Relaxed surfaces of Tl2TaV5O16 (Pm)

Miller indices refer to the conventional cell with roughly a = 7.9 Å, b = 8.6 Å, c = 5.1 Å, beta = 80.8°. A slab's termination, or an adsorbate's site, needn't be the most stable one. Unless it was free, the lattice is the bulk crystal's, which may come from another functional.

A (100) slab (32 O, 2 Ta, 4 Tl and 10 V atoms), relaxed in r2SCAN with the first 17 atoms held:
48
Lattice="5.1272 0 0 0 8.5644 0 0 0 29.3808" pbc="T T F"
V 3.666 1.7 12.077
V 3.666 6.864 12.077
O 0.19 1.336 12.512
O 0.19 7.229 12.512
O 2.997 0 12.569
O 3.095 2.661 13.209
O 3.095 5.904 13.209
Tl 1.045 4.282 14.147
Tl 1.304 0 15.234
O 4.386 1.664 15.872
O 4.386 6.9 15.872
O 4.548 4.282 16.485
O 2.219 3.037 16.739
O 2.219 5.527 16.739
V 3.901 2.647 17.032
V 3.901 5.917 17.032
O 1.067 0 17.825
Tl 0.009 0 7.534
O 3.147 1.636 8.094
O 3.147 6.928 8.094
O 3.331 4.282 8.708
O 1.02 3.032 9.011
O 1.02 5.532 9.011
V 2.706 2.656 9.247
V 2.706 5.909 9.247
O 5 0 10.023
V 0.18 4.282 10.148
O 4.104 2.91 10.639
O 4.104 5.655 10.639
O 2.274 1.463 10.711
O 2.274 7.102 10.711
Ta 1.103 0 11.297
O 1.176 4.282 11.386
V 1.371 4.282 17.902
O 0.196 2.915 18.412
O 0.196 5.649 18.412
O 3.477 1.468 18.488
O 3.477 7.096 18.488
Ta 2.295 0 19.093
O 2.414 4.282 19.114
V 4.871 1.698 19.857
V 4.871 6.867 19.857
O 4.218 0 20.345
O 1.393 1.353 20.28
O 1.393 7.211 20.28
O 4.31 2.683 20.989
O 4.31 5.881 20.989
Tl 2.327 4.282 21.654

A (101) slab (48 O, 3 Ta, 6 Tl and 15 V atoms), relaxed in r2SCAN with the first 26 atoms held:
72
Lattice="8.7139 0 0 0 8.5644 0 0 0 27.9203" pbc="T T F"
Tl 6.098 4.282 11.31
Tl 6.952 0 12.03
O 3.81 0 12.345
O 1.577 2.915 12.473
O 1.577 5.65 12.473
V 3.07 1.7 12.721
O 4.338 2.661 12.72
O 4.338 5.904 12.72
V 3.07 6.864 12.721
O 0.66 0 12.983
V 0.615 4.282 13.306
O 7.885 3.037 13.524
O 7.885 5.527 13.524
O 2.716 1.336 14.391
O 2.716 7.229 14.391
Ta 1.232 0 14.654
O 1.206 4.282 14.778
O 6.137 1.664 15.07
O 6.137 6.9 15.07
V 7.391 2.647 15.159
V 7.391 5.917 15.159
O 0.164 1.469 15.434
O 0.164 7.095 15.434
O 6.611 4.282 15.491
Tl 3.793 4.282 15.89
Tl 4.647 0 16.61
O 4.836 0 7.11
O 3.7 2.923 7.545
O 3.7 5.641 7.545
O 6.384 2.236 7.552
O 6.384 6.329 7.552
V 4.933 1.65 7.839
V 4.933 6.914 7.839
Tl 8.527 0 8.075
V 2.998 4.282 8.508
O 2.403 0 8.567
O 1.523 3.055 8.996
O 1.523 5.51 8.996
O 4.859 1.312 9.541
O 4.859 7.252 9.541
O 3.811 4.282 9.871
Ta 3.393 0 10.012
O 8.434 1.641 10.411
O 8.434 6.923 10.411
V 0.973 2.659 10.554
V 0.973 5.905 10.554
O 2.461 1.493 10.899
O 0.184 4.282 10.943
O 2.461 7.071 10.899
O 1.489 0 16.957
O 8.009 2.905 17.037
O 8.009 5.659 17.037
V 0.757 1.68 17.332
V 0.757 6.884 17.332
O 2.024 2.664 17.414
O 2.024 5.9 17.414
O 6.817 0 17.793
V 7.159 4.282 17.898
O 5.695 3.042 18.201
O 5.695 5.523 18.201
O 0.302 1.313 18.959
O 0.302 7.251 18.959
O 7.918 4.282 19.289
Ta 7.523 0 19.389
Tl 2.085 4.282 19.75
V 5.426 2.668 19.865
V 5.426 5.896 19.865
O 3.937 2.088 19.968
O 3.937 6.476 19.968
O 6.614 1.435 20.344
O 6.614 7.13 20.344
O 5.441 4.282 20.661

A (010) slab (32 O, 2 Ta, 4 Tl and 10 V atoms), relaxed in r2SCAN with the first 26 atoms held:
48
Lattice="5.1272 0 0 1.21 7.7838 0 0 0 33.0253" pbc="T T F"
O 3.176 1.293 11.775
V 2.691 2.454 12.758
O 3.095 6.414 12.771
O 4.116 3.837 13.026
O 1.009 2.16 13.148
O 3.338 1.907 14.393
V 5.292 3.352 14.393
O 1.215 4.541 14.393
Tl 6.172 7.352 14.393
O 1.009 2.16 15.638
O 4.116 3.837 15.76
V 2.691 2.454 16.028
O 3.095 6.414 16.014
O 3.176 1.293 17.011
V 3.666 5.282 16.975
O 2.269 3.905 17.206
O 5.317 5.717 17.34
Tl 5.221 0.655 18.675
O 4.984 3.247 18.675
Ta 1.092 4.509 18.675
O 2.997 5.774 18.675
O 5.317 5.717 20.011
O 2.269 3.905 20.144
O 3.176 1.293 20.339
V 3.666 5.282 20.375
O 3.095 6.414 21.336
O 2.929 6.627 7.522
O 2.399 4.022 8.506
V 3.385 5.497 8.543
O 5.116 5.318 8.641
Tl 4.686 0.384 9.686
Ta 1.079 4.267 9.923
O 5.301 2.768 9.982
O 2.808 5.963 10.165
O 5.215 5.494 11.257
O 2.294 3.887 11.499
V 3.597 5.25 11.809
V 2.757 2.483 21.322
O 4.125 3.827 21.599
O 1.115 2.329 21.871
O 1.033 4.994 22.926
O 3.452 1.732 22.956
V 5.36 3.638 23.076
Tl 1.65 7.678 23.255
O 1.261 2.716 24.348
O 4.068 3.933 24.295
V 2.997 2.503 24.472
O 3.41 1.528 25.653
